Relaxed structures: I4/mcm Ba3SiO5(112) on Fddd Sc2S3(001)

1 cell of Ba3SiO5(112) on 2 of Sc2S3(001), with [11-1] along [100]; the film is strained by +1.2% and −2.9% in the plane and +0.6% along its normal. The learned potential PET-MAD placed the film on the substrate, for up to three pairs of terminations. DFT then relaxed up to 6 Å on each side of the interface, with the rest of the substrate held and the rest of the film rigid, and the same atoms of each slab alone.

The interface (30 Ba, 50 O, 48 S, 32 Sc and 10 Si atoms), relaxed in r2SCAN+rVV10:
170
Lattice="-4.2809 6.0181 0 -8.4602 -6.0181 0 0 0 53.76" pbc="T T F"
S -8.631 -1.587 6.852
S -2.26 -1.587 6.852
S -10.482 1.589 6.856
S -4.112 1.589 6.856
Sc -10.602 -3.004 7.117
Sc -4.231 -3.004 7.117
Sc -7.418 -3.007 8.593
Sc -9.556 0.003 8.629
Sc -3.186 0.003 8.629
Sc -5.329 3.011 8.593
S -11.659 -1.502 8.722
S -5.288 -1.502 8.722
S -7.459 1.504 8.722
S -1.088 1.504 8.722
S -6.328 -4.445 10.457
S -8.501 -1.571 10.457
S -4.239 1.573 10.457
S -6.412 4.447 10.457
Sc -4.231 -3.009 10.573
Sc -2.141 3.01 10.573
Sc -7.415 -3.009 12.334
Sc -5.326 3.009 12.334
S -9.531 -4.447 12.393
S -5.3 -1.571 12.393
S -7.441 1.571 12.393
S -3.211 4.447 12.393
Sc -6.371 0 14.127
Sc 0 0 14.127
S -6.379 -4.466 14.18
Sc -4.23 -3.009 14.232
S -8.452 -1.552 14.18
S -4.289 1.552 14.18
Sc -2.14 3.009 14.232
S -6.362 4.467 14.18
S -9.468 -4.535 15.966
Sc -7.415 -3.009 16.025
S -5.363 -1.483 15.966
S -7.378 1.483 15.966
Sc -5.326 3.009 16.025
S -3.273 4.535 15.966
Sc -6.371 0 17.848
Sc 0 0 17.848
S -6.408 -4.492 17.906
S -8.423 -1.526 17.906
S -4.318 1.526 17.906
S -6.333 4.492 17.906
Sc -9.556 0 19.64
Sc -3.185 0 19.64
Sc -7.415 -3.009 19.746
S -5.334 -1.457 19.693
S -7.407 1.457 19.693
S -1.037 1.457 19.693
Sc -5.326 3.009 19.746
S -3.244 4.561 19.693
S -8.486 -1.438 21.479
S -2.115 -1.438 21.479
Sc -6.371 0 21.538
Sc 0 0 21.538
S -10.626 1.438 21.479
S -4.255 1.438 21.479
S -5.249 -1.463 23.366
S -11.676 -1.422 23.4
Sc -9.549 -0.008 23.38
Sc -3.185 0.005 23.394
S -7.433 1.413 23.392
S -1.12 1.461 23.381
Sc -10.632 -2.952 25.138
S -10.606 1.508 25.098
Sc -8.516 2.96 25.113
Sc -8.46 -5.963 25.191
Sc -6.358 -0.077 25.197
S -8.517 -1.518 25.275
S -2.144 -1.459 25.278
S -4.215 1.446 25.317
S -5.158 -1.527 26.931
S -7.622 1.285 26.883
S -1.195 1.596 26.857
S -11.52 -1.323 27.032
Sc -3.138 0.035 27.434
Sc -9.254 -0.554 27.682
Ba -5.454 3.047 27.915
Ba -7.007 -3.73 28.031
O -1.631 -0.552 28.761
O -4.095 0.993 28.84
O -8.582 -1.831 28.936
O -9.37 0.859 29.393
Ba -6.477 -0.153 29.453
Ba -2.129 2.398 29.748
O -5.481 -2.537 29.946
O -7.21 2.407 29.971
Si -4.981 5.426 30.118
Si -8.794 2.186 30.217
O -3.992 4.126 30.207
O -8.358 -5.2 30.431
O -1.792 -0.796 31.309
O -9.05 1.955 31.824
Ba -7.341 -3.097 31.902
Ba -10.182 -0.449 31.896
Ba -4.148 -0.953 31.952
Ba -5.685 2.663 32.09
O -6.987 -0.296 32.172
O -9.758 -3.069 33.087
O -3.462 1.38 33.16
Ba -0.904 0.189 33.408
O -3.685 4.031 33.581
O -6.951 -4.857 33.746
Si -6.932 -0.391 33.815
Si -2.754 2.709 33.804
O -2.763 -1.892 33.857
O -5.995 -1.686 34.134
Ba -8.804 2.248 34.336
O -8.419 -0.589 34.499
O -6.264 0.941 34.506
O -2.619 2.5 35.451
Ba -8.075 -3.243 35.729
Ba -10.802 -0.646 35.732
Ba -3.861 -0.25 35.732
Ba -5.415 3.171 35.728
O -0.855 0.024 36.01
O -9.955 1.586 36.954
O -7.8 3.115 36.961
Ba -7.414 0.283 37.126
O -5.943 -1.806 37.328
Si -5.003 -3.1 37.63
O -9.253 -1.605 37.639
Si -0.759 -0.116 37.641
O -5.024 1.401 37.637
O -4.101 4.608 37.944
Ba -2.629 2.524 38.146
O -8.549 -4.802 38.316
O -2.244 -0.314 38.309
O -4.904 -3.243 39.261
Ba -7.701 -2.571 39.538
Ba -4.627 -0.37 39.541
Ba -10.427 0.025 39.541
Ba -6.181 3.051 39.539
O -7.422 0.299 39.819
O -10.085 -2.627 40.771
O -3.78 1.861 40.763
Ba -1.239 0.559 40.935
O -4.049 4.488 41.137
O -7.309 -4.342 41.446
O -3.079 -1.329 41.448
Si -3.11 3.193 41.439
Si -7.326 0.159 41.45
O -6.407 -1.158 41.736
Ba -4.892 -3.244 41.901
O -8.798 -0.031 42.143
O -6.643 1.482 42.138
O -2.994 3.058 43.083
Ba -11.208 -0.095 43.266
Ba -4.236 0.29 43.254
Ba -8.415 -2.635 43.35
O -1.272 0.388 43.549
Ba -5.843 3.685 43.474
O -3.997 -2.333 44.329
O -6.171 -3.8 44.367
Ba -7.795 0.875 44.877
O -6.269 -1.161 44.977
Si -5.421 -2.546 45.107
Si -1.167 0.482 45.188
O -9.807 -0.681 45.45
O -5.316 1.735 45.417
O -8.987 -4.095 45.608
O -4.437 5.299 45.637
O -2.655 0.392 45.823
Ba -2.929 3.182 45.76
O -5.178 -2.925 46.666
Ba -11.082 1.012 46.727
Ba -4.741 -0.102 46.885

The strained slab of I4/mcm Ba3SiO5(112) alone (30 Ba, 50 O and 10 Si atoms), relaxed in r2SCAN+rVV10:
90
Lattice="-4.2809 6.0181 0 -8.4602 -6.0181 0 0 0 32" pbc="T T F"
Ba -5.29 2.931 6.759
Ba -7.425 -4.254 6.927
O -0.603 -0.296 6.976
O -7.39 2.41 7.816
Ba -7.112 -0.366 7.882
O -5.617 -2.507 8
O -9.518 0.872 8.022
O -8.69 -2.54 8.176
O -4.729 1.084 8.225
Si -8.88 2.317 8.449
Si -4.637 5.348 8.54
O -3.78 3.97 8.661
Ba -2.259 1.928 8.802
O -8.062 -5.432 9.272
O -1.772 -0.888 9.324
O -8.779 2.4 10.087
Ba -4.214 -0.889 10.161
Ba -10.09 -0.569 10.285
Ba -7.301 -3.117 10.374
Ba -5.823 2.508 10.38
O -7.051 -0.259 10.549
O -9.736 -3.166 11.473
O -3.422 1.335 11.48
Ba -0.893 0.043 11.746
O -3.671 3.969 11.909
O -6.899 -4.893 12.202
O -2.728 -1.854 12.221
Si -6.933 -0.399 12.192
Si -2.746 2.656 12.174
O -5.996 -1.692 12.494
Ba -8.805 2.242 12.696
O -8.42 -0.595 12.859
O -6.265 0.935 12.866
O -2.62 2.493 13.811
Ba -8.076 -3.249 14.089
Ba -10.803 -0.652 14.092
Ba -3.862 -0.257 14.092
Ba -5.416 3.165 14.088
O -0.856 0.017 14.37
O -9.956 1.58 15.314
O -7.801 3.109 15.321
Ba -7.415 0.277 15.486
O -5.944 -1.812 15.688
Si -5.004 -3.106 15.989
O -9.254 -1.611 15.998
Si -0.76 -0.123 16.001
O -5.025 1.394 15.997
O -4.102 4.601 16.304
Ba -2.63 2.517 16.506
O -8.55 -4.808 16.676
O -2.245 -0.32 16.668
O -4.905 -3.249 17.621
Ba -7.702 -2.578 17.898
Ba -4.628 -0.376 17.901
Ba -10.428 0.019 17.901
Ba -6.182 3.044 17.899
O -7.423 0.293 18.179
O -10.086 -2.634 19.131
O -3.781 1.855 19.123
Ba -1.24 0.552 19.295
O -4.05 4.481 19.497
O -7.31 -4.348 19.806
O -3.08 -1.335 19.808
Si -7.327 0.153 19.811
Si -3.111 3.187 19.799
O -6.408 -1.164 20.096
Ba -4.893 -3.25 20.261
O -8.8 -0.037 20.503
O -6.644 1.476 20.498
O -2.995 3.052 21.442
Ba -11.209 -0.101 21.626
Ba -4.237 0.284 21.614
Ba -8.416 -2.641 21.71
Ba -5.845 3.679 21.833
O -1.273 0.382 21.909
O -6.172 -3.806 22.727
O -3.998 -2.34 22.689
Ba -7.796 0.869 23.236
O -6.27 -1.167 23.337
Si -5.422 -2.552 23.467
Si -1.168 0.476 23.548
O -9.808 -0.687 23.81
O -5.317 1.729 23.777
O -8.988 -4.101 23.968
O -4.438 5.293 23.997
Ba -2.93 3.176 24.12
O -2.656 0.385 24.183
O -5.179 -2.931 25.026
Ba -11.084 1.005 25.087
Ba -4.743 -0.109 25.245
